Relaxed point defects in Ca5Pb13In2 (P4/m)

Each is one defect in a periodic cell, named by the atoms that it adds and removes. Nearby atoms may have rearranged, and its site needn't be the most stable one. Unless it was free, the lattice is the bulk crystal's, which may come from another functional.

One interstitial H atom (Ca10HIn4Pb26), relaxed in r2SCAN with the lattice free:
41
Lattice="-0.0022 -0.0009 9.5998 11.1096 0.0381 4.7995 0.0399 11.0614 -4.8012" pbc="T T T"
Pb 1.116 8.802 -2.45
Pb 1.142 3.351 -0.063
Ca 6.756 8.849 -0.079
Ca 0.119 11.005 -0.059
Ca 2.346 6.673 -0.021
Pb 3.488 9.996 -0.041
H 9.763 4.822 2.346
Pb 7.59 6.641 2.349
Pb 1.019 8.71 2.35
In 5.509 11.009 2.35
Pb 2.271 1.112 2.353
Pb 6.662 3.249 2.352
Pb 3.207 4.363 2.351
In 0.018 5.5 2.35
Pb 4.522 7.792 2.351
Pb 8.952 9.962 2.351
Ca 9.013 4.452 4.565
Ca 4.474 2.222 4.74
Ca 2.346 6.674 4.72
Pb 10.102 7.708 4.714
Pb 3.487 9.995 4.734
Pb 7.771 1.075 4.763
Pb 1.142 3.351 4.76
Pb 5.636 5.513 4.759
Ca 6.755 8.849 4.78
Ca 0.118 11.005 4.761
In 0.335 5.649 7.148
Pb 7.775 6.503 7.149
In 5.485 11.003 7.15
Pb 2.282 1.09 7.153
Pb 9.911 2.217 7.15
Pb 6.735 3.298 7.151
Pb 3.306 4.331 7.151
Pb 4.549 7.751 7.151
Pb 8.951 9.916 7.151
Pb 7.768 1.074 9.534
Pb 5.636 5.513 9.533
Ca 4.472 2.222 9.565
Pb 10.101 7.707 9.579
Ca 9.007 4.448 9.731
Pb 9.869 1.997 11.951
